Relaxed structures from a DFT study of an adlayer of C6H6 on Ru(10-11)

They can include metastable forms and reference structures, such as a clean host or a free molecule. Learned potentials proposed many of the starting structures, and made any amorphous part.

A slab (C30H30Ru96), relaxed in rev-vdW-DF2 with the first 48 atoms held:
156
Lattice="12.7002 0 0 -2.2867 12.4927 0 0 0 25" pbc="T T F"
Ru -0.196 1.928 6
Ru 6.154 1.928 6
Ru 1.54 4.01 6
Ru 7.89 4.01 6
Ru 3.275 6.092 6
Ru 9.625 6.092 6
Ru -1.339 8.174 6
Ru 5.011 8.174 6
Ru 0.396 10.256 6
Ru 6.746 10.256 6
Ru 2.132 12.338 6
Ru 8.482 12.338 6
Ru 2.401 1.528 6.343
Ru 8.751 1.528 6.343
Ru 4.136 3.61 6.343
Ru 10.486 3.61 6.343
Ru -0.478 5.692 6.343
Ru 5.872 5.692 6.343
Ru 1.257 7.774 6.343
Ru 7.607 7.774 6.343
Ru 2.993 9.856 6.343
Ru 9.343 9.856 6.343
Ru -1.622 11.938 6.343
Ru 4.728 11.938 6.343
Ru 4.419 1.61 8.058
Ru 10.769 1.61 8.058
Ru -0.196 3.692 8.058
Ru 6.154 3.692 8.058
Ru 1.54 5.774 8.058
Ru 7.89 5.774 8.058
Ru 3.275 7.856 8.058
Ru 9.625 7.856 8.058
Ru -1.339 9.939 8.058
Ru 5.011 9.939 8.058
Ru 0.396 12.021 8.058
Ru 6.746 12.021 8.058
Ru 0.665 1.21 8.401
Ru 7.015 1.21 8.401
Ru 2.401 3.292 8.401
Ru 8.751 3.292 8.401
Ru 4.136 5.374 8.401
Ru 10.486 5.374 8.401
Ru -0.478 7.456 8.401
Ru 5.872 7.456 8.401
Ru 1.257 9.539 8.401
Ru 7.607 9.539 8.401
Ru 2.993 11.621 8.401
Ru 9.343 11.621 8.401
Ru 9.033 1.299 10.148
Ru 4.417 3.388 10.14
Ru -0.204 5.454 10.141
Ru 6.129 5.475 10.134
Ru 7.867 7.542 10.125
Ru 3.271 9.625 10.139
Ru 9.605 9.633 10.102
Ru -1.345 11.717 10.141
Ru 5 11.718 10.133
Ru 2.664 1.302 10.16
Ru 10.751 3.386 10.193
Ru 1.538 7.544 10.159
Ru 5.264 0.908 10.465
Ru 11.614 0.905 10.5
Ru 0.684 2.968 10.496
Ru 7.026 2.986 10.48
Ru 2.388 5.041 10.476
Ru 8.751 5.059 10.511
Ru 4.125 7.138 10.474
Ru 10.501 7.138 10.481
Ru -0.478 9.237 10.483
Ru 5.847 9.224 10.477
Ru 1.247 11.313 10.48
Ru 7.609 11.307 10.453
Ru 7.323 0.937 12.12
Ru 4.427 5.151 12.119
Ru 6.155 7.216 12.129
Ru 1.664 9.291 12.144
Ru 7.943 9.274 12.075
Ru 9.616 11.328 12.136
Ru 3.312 11.4 12.101
Ru 0.97 0.909 12.182
Ru 2.713 3.03 12.203
Ru 9.039 3.06 12.208
Ru 10.769 5.099 12.217
Ru -0.186 7.196 12.179
Ru 0.652 4.697 12.398
Ru 10.474 8.892 12.413
Ru 5.878 10.971 12.412
Ru 3.588 0.532 12.545
Ru 9.868 0.51 12.51
Ru 11.683 2.584 12.53
Ru 5.414 2.666 12.513
Ru 7.033 4.78 12.469
Ru 2.4 6.763 12.481
Ru 8.768 6.843 12.466
Ru -0.416 10.918 12.491
Ru 4.211 8.929 12.561
H 6.396 7.691 13.947
H 6.483 10.003 13.974
C -0.809 8.331 14.168
C 1.989 8.832 14.25
C -2.065 12.303 14.181
C -0.012 1.229 14.319
C 9.281 3.671 14.297
C 10.284 4.722 14.314
C 0.11 7.204 14.305
C 5.401 8.17 14.273
C 5.456 9.63 14.336
C -0.351 9.71 14.334
C 1.065 9.941 14.289
C 9.53 11.368 14.267
C 2.682 2.685 14.361
C 3.717 3.656 14.367
C 7.899 4.03 14.436
C 9.818 6.072 14.449
C 1.551 7.443 14.368
C 3.04 1.27 14.546
C 11.365 1.74 14.541
C 7.449 5.379 14.548
C 8.207 11.904 14.482
C 10.257 0.796 14.638
C 4.407 0.858 14.589
C 5.444 1.866 14.563
C 5.072 3.249 14.57
H 3.452 4.699 14.567
C 8.443 6.44 14.569
H 10.886 8.208 14.594
H -1.123 11.963 14.605
H 1.711 3.055 14.691
H 2.969 9.069 14.659
H 9.729 10.383 14.705
H 1.455 10.879 14.675
H 0.759 1.78 14.832
H 7.299 3.229 14.843
H 11.235 4.503 14.813
H -0.248 6.292 14.791
H 6.431 1.574 14.934
H 9.511 2.778 14.853
H 10.535 6.75 14.877
H 7.457 11.223 14.875
H 5.718 3.992 15.012
H 2.326 0.637 15.071
H 6.513 5.587 15.068
H 2.128 6.807 15.06
H 8.213 7.362 15.114
H -0.92 10.268 15.087
H 2.379 12.399 15.061
H 9.347 1.075 15.175
H 11.331 2.617 15.193
H 4.715 6.387 15.334
C 4.773 7.477 15.37
C 4.908 10.297 15.491
H 4.979 11.388 15.542
C 4.27 8.157 16.451
C 4.339 9.581 16.515
H 3.81 7.605 17.273
H 3.938 10.102 17.387
